Relaxed structures: Im-3m Na(110) on I41/amd MoB(001)

9 cells of Na(110) on 12 of MoB(001), with [3-31] along [010]; the film is strained by +3.0% and +1.5% in the plane and −1.7% along its normal. The learned potential PET-MAD placed the film on the substrate, for up to three pairs of terminations. DFT then relaxed up to 6 Å on each side of the interface, with the rest of the substrate held and the rest of the film rigid, and the same atoms of each slab alone.

The interface (B72Mo72Na36), relaxed in r2SCAN+rVV10:
180
Lattice="-9.3451 0 0 -3.115 -12.4602 0 0 0 35.84" pbc="T T F"
B -10.902 -12.456 6.765
B -7.787 -12.456 6.765
B -4.672 -12.456 6.765
B -10.902 -9.341 6.765
B -7.787 -9.341 6.765
B -4.672 -9.341 6.765
B -7.787 -6.226 6.765
B -4.672 -6.226 6.765
B -1.557 -6.226 6.765
B -7.787 -3.111 6.765
B -4.672 -3.111 6.765
B -1.557 -3.111 6.765
Mo -9.345 -10.901 7.094
Mo -6.23 -10.901 7.094
Mo -3.115 -10.901 7.094
Mo -9.345 -7.786 7.094
Mo -6.23 -7.786 7.094
Mo -3.115 -7.786 7.094
Mo -9.345 -4.671 7.094
Mo -6.23 -4.671 7.094
Mo -3.115 -4.671 7.094
Mo -9.345 -1.556 7.094
Mo -6.231 -1.556 7.094
Mo -3.115 -1.556 7.094
Mo -10.903 -9.345 8.995
Mo -7.788 -9.345 8.995
Mo -4.673 -9.345 8.995
Mo -7.788 -6.23 8.995
Mo -4.673 -6.23 8.995
Mo -1.558 -6.23 8.995
Mo -7.788 -3.115 8.995
Mo -4.673 -3.115 8.995
Mo -1.558 -3.115 8.995
Mo -7.788 0 8.995
Mo -4.673 0 8.995
Mo -1.558 0 8.995
B -9.347 -10.903 9.626
B -6.232 -10.903 9.626
B -3.117 -10.903 9.626
B -9.347 -7.788 9.626
B -6.232 -7.788 9.626
B -3.117 -7.788 9.626
B -9.347 -4.673 9.626
B -6.232 -4.673 9.626
B -3.117 -4.673 9.626
B -9.347 -1.558 9.626
B -6.232 -1.558 9.626
B -3.117 -1.558 9.626
B -10.904 -10.902 10.698
B -7.789 -10.902 10.698
B -4.674 -10.902 10.698
B -10.904 -7.787 10.698
B -7.789 -7.787 10.698
B -4.674 -7.787 10.698
B -7.789 -4.672 10.698
B -4.674 -4.672 10.698
B -1.559 -4.672 10.698
B -7.789 -1.557 10.698
B -4.674 -1.557 10.698
B -1.559 -1.557 10.698
Mo -9.346 -12.458 11.398
Mo -6.231 -12.458 11.398
Mo -3.116 -12.458 11.398
Mo -9.346 -9.343 11.398
Mo -6.231 -9.343 11.398
Mo -3.116 -9.343 11.398
Mo -9.346 -6.228 11.398
Mo -6.231 -6.228 11.398
Mo -3.116 -6.228 11.398
Mo -9.346 -3.113 11.398
Mo -6.231 -3.113 11.398
Mo -3.116 -3.113 11.398
Mo -10.903 -10.9 13.177
Mo -7.789 -10.904 13.175
Mo -4.674 -10.897 13.173
Mo -10.904 -7.786 13.18
Mo -7.79 -7.784 13.176
Mo -4.672 -7.79 13.175
Mo -7.789 -4.676 13.172
Mo -4.672 -4.669 13.173
Mo -1.559 -4.673 13.178
Mo -7.787 -1.553 13.169
Mo -4.673 -1.556 13.178
Mo -1.56 -1.56 13.17
B -9.349 -9.344 13.887
B -6.225 -9.344 13.887
B -3.119 -9.345 13.894
B -9.345 -6.229 13.895
B -6.237 -6.229 13.885
B -3.112 -6.229 13.886
B -9.351 -3.114 13.88
B -6.227 -3.115 13.881
B -3.116 -3.114 13.892
B -9.342 0 13.878
B -6.23 0.001 13.892
B -3.122 0.001 13.884
B -9.344 -10.902 14.941
B -6.231 -10.903 14.937
B -3.118 -10.902 14.945
B -9.348 -7.787 14.94
B -6.231 -7.787 14.944
B -3.115 -7.786 14.941
B -9.345 -4.672 14.946
B -6.231 -4.671 14.936
B -3.119 -4.67 14.941
B -9.346 -1.557 14.934
B -6.234 -1.556 14.944
B -3.114 -1.558 14.944
Mo -10.905 -12.458 15.603
Mo -10.907 -9.349 15.613
Mo -7.785 -9.343 15.59
Mo -4.673 -9.345 15.621
Mo -7.789 -6.229 15.618
Mo -4.677 -6.231 15.586
Mo -1.557 -6.224 15.617
Mo -7.79 -3.115 15.578
Mo -4.676 -3.109 15.61
Mo -1.556 -3.116 15.609
Mo -4.673 -0.005 15.618
Mo -1.558 0 15.578
Mo -9.334 -10.899 17.441
Mo -6.226 -10.912 17.441
Mo -9.351 -7.796 17.431
Mo -3.115 -7.778 17.441
Mo -6.236 -4.665 17.449
Mo -3.129 -4.672 17.441
Mo -3.112 -10.903 17.487
Mo -6.233 -7.788 17.482
Mo -9.35 -4.675 17.489
Mo -9.345 -1.56 17.453
Mo -6.236 -1.554 17.472
Mo -3.11 -1.56 17.465
B -7.803 -9.343 17.832
B -4.661 -6.23 17.815
B -7.786 -3.113 17.789
B -1.561 0 17.789
B -7.781 -12.449 17.95
B -10.89 -9.347 17.917
B -7.777 -6.227 17.942
B -1.569 -6.233 17.933
B -4.68 -3.13 17.915
B -1.552 -3.101 17.91
B -7.8 -0.012 17.889
B -4.685 -9.348 17.952
Na -10.237 -11.595 20.301
Na -6.822 -9.776 20.268
Na -3.154 -8.908 20.277
Na -9.095 -6.883 20.291
Na -5.484 -5.963 20.275
Na -2.043 -4.291 20.291
Na -7.985 -3.075 20.306
Na -4.614 -1.704 20.279
Na -1.252 -0.267 20.296
Na -9.616 -9.294 23.25
Na -7.203 -12.066 23.277
Na -3.737 -10.714 23.344
Na -6.144 -7.911 23.336
Na -2.678 -6.53 23.254
Na -5.096 -3.763 23.291
Na -1.649 -2.366 23.33
Na -7.538 -1.015 23.344
Na -8.556 -5.118 23.354
Na -10.132 -11.376 26.268
Na -6.67 -9.992 26.268
Na -3.209 -8.607 26.268
Na -9.093 -7.223 26.268
Na -5.632 -5.838 26.268
Na -2.171 -4.454 26.268
Na -8.055 -3.069 26.268
Na -4.594 -1.685 26.268
Na -1.133 -0.3 26.268
Na -7.189 -12.064 29.173
Na -3.728 -10.68 29.173
Na -9.612 -9.296 29.173
Na -6.151 -7.911 29.173
Na -2.69 -6.527 29.173
Na -8.574 -5.142 29.173
Na -5.113 -3.758 29.173
Na -1.652 -2.373 29.173
Na -7.536 -0.989 29.173

The strained slab of Im-3m Na(110) alone (Na36), relaxed in r2SCAN+rVV10:
36
Lattice="-9.3451 0 0 -3.115 -12.4602 0 0 0 22.4" pbc="T T F"
Na -10.142 -11.38 6.791
Na -6.682 -9.996 6.792
Na -3.218 -8.614 6.785
Na -9.103 -7.226 6.789
Na -5.639 -5.838 6.787
Na -2.177 -4.452 6.791
Na -8.06 -3.068 6.793
Na -4.602 -1.687 6.792
Na -1.143 -0.302 6.793
Na -7.202 -12.073 9.735
Na -3.741 -10.685 9.733
Na -9.619 -9.304 9.734
Na -6.161 -7.914 9.732
Na -2.7 -6.536 9.731
Na -8.588 -5.148 9.733
Na -5.125 -3.766 9.734
Na -1.663 -2.379 9.736
Na -7.549 -0.993 9.735
Na -10.134 -11.38 12.638
Na -6.673 -9.995 12.638
Na -3.211 -8.611 12.638
Na -9.095 -7.227 12.638
Na -5.634 -5.842 12.638
Na -2.173 -4.458 12.638
Na -8.057 -3.073 12.638
Na -4.596 -1.689 12.638
Na -1.135 -0.304 12.638
Na -7.192 -12.068 15.542
Na -3.731 -10.684 15.542
Na -9.614 -9.299 15.542
Na -6.153 -7.915 15.542
Na -2.692 -6.53 15.542
Na -8.576 -5.146 15.542
Na -5.115 -3.761 15.542
Na -1.654 -2.377 15.542
Na -7.538 -0.992 15.542
